Relaxed surfaces of SbTeAc2 (P4/mmm)

Miller indices refer to the conventional cell with roughly a = 4.8 Å, c = 6.8 Å. A slab's termination, or an adsorbate's site, needn't be the most stable one. Unless it was free, the lattice is the bulk crystal's, which may come from another functional.

A (110) slab with H added as an adsorbate (6 Ac, 1 H, 3 Sb and 3 Te atoms), relaxed in RPBE with the first 8 atoms held:
13
Lattice="6.7912 0 0 0 6.7996 0 0 0 22.5996" pbc="T T F"
Te 3.396 0 6.518
Sb 0 3.4 6.531
Ac 0 0 6.82
Ac 3.396 3.4 6.806
Sb 0 0 10.05
Ac 3.396 0 10.05
Ac 0 3.4 10.05
Te 3.396 3.4 10.05
Ac 0.219 0.205 13.412
Ac 3.13 3.108 13.444
Sb 6.537 3.596 13.355
Te 3.612 6.515 13.376
H 1.706 1.644 14.677

A (110) slab with H added as an adsorbate (6 Ac, 1 H, 3 Sb and 3 Te atoms), relaxed in RPBE with the first 8 atoms held:
13
Lattice="6.7912 0 0 0 6.7996 0 0 0 22.5996" pbc="T T F"
Te 3.396 0 6.518
Sb 0 3.4 6.531
Ac 0 0 6.82
Ac 3.396 3.4 6.806
Sb 0 0 10.05
Ac 3.396 0 10.05
Ac 0 3.4 10.05
Te 3.396 3.4 10.05
Ac 0 0.003 13.305
Te 3.396 0.004 13.493
Sb 0 3.401 13.453
Ac 3.396 3.405 13.883
H 3.396 3.428 16.071

A (110) slab (6 Ac, 3 Sb and 3 Te atoms), relaxed in RPBE with the first 8 atoms held:
12
Lattice="6.7912 0 0 0 6.7996 0 0 0 22.5996" pbc="T T F"
Te 3.396 0 6.518
Sb 0 3.4 6.531
Ac 0 0 6.82
Ac 3.396 3.4 6.806
Sb 0 0 10.05
Ac 3.396 0 10.05
Ac 0 3.4 10.05
Te 3.396 3.4 10.05
Ac 3.397 3.397 13.286
Ac 6.787 6.794 13.272
Sb 0.002 3.394 13.577
Te 3.392 6.795 13.588

A (110) slab with CO added as an adsorbate (6 Ac, 1 C, 1 O, 3 Sb and 3 Te atoms), relaxed in RPBE with the first 8 atoms held:
14
Lattice="6.7912 0 0 0 6.7996 0 0 0 22.5996" pbc="T T F"
Te 3.396 0 6.518
Sb 0 3.4 6.531
Ac 0 0 6.82
Ac 3.396 3.4 6.806
Sb 0 0 10.05
Ac 3.396 0 10.05
Ac 0 3.4 10.05
Te 3.396 3.4 10.05
Ac 0 0.001 13.286
Ac 3.396 3.401 13.355
Te 3.396 0.001 13.554
Sb 0 3.4 13.555
C 3.396 3.394 16.192
O 3.396 3.401 17.341

A (110) slab with CO added as an adsorbate (6 Ac, 1 C, 1 O, 3 Sb and 3 Te atoms), relaxed in RPBE with the first 8 atoms held:
14
Lattice="6.7912 0 0 0 6.7996 0 0 0 22.5996" pbc="T T F"
Te 3.396 0 6.518
Sb 0 3.4 6.531
Ac 0 0 6.82
Ac 3.396 3.4 6.806
Sb 0 0 10.05
Ac 3.396 0 10.05
Ac 0 3.4 10.05
Te 3.396 3.4 10.05
Ac 6.777 0.001 13.283
Ac 3.348 3.4 13.36
Sb 6.764 3.401 13.546
Te 3.379 0 13.555
C 2.663 3.394 16.101
O 2.334 3.392 17.203

A (110) slab with CO added as an adsorbate (6 Ac, 1 C, 1 O, 3 Sb and 3 Te atoms), relaxed in RPBE with the first 8 atoms held:
14
Lattice="6.7912 0 0 0 6.7996 0 0 0 22.5996" pbc="T T F"
Te 3.396 0 6.518
Sb 0 3.4 6.531
Ac 0 0 6.82
Ac 3.396 3.4 6.806
Sb 0 0 10.05
Ac 3.396 0 10.05
Ac 0 3.4 10.05
Te 3.396 3.4 10.05
Ac 6.659 0.165 13.444
Sb 0.152 3.522 13.412
Te 3.282 6.636 13.43
Ac 3.556 3.237 13.456
C 5.378 1.687 15.269
O 4.606 2.338 15.917
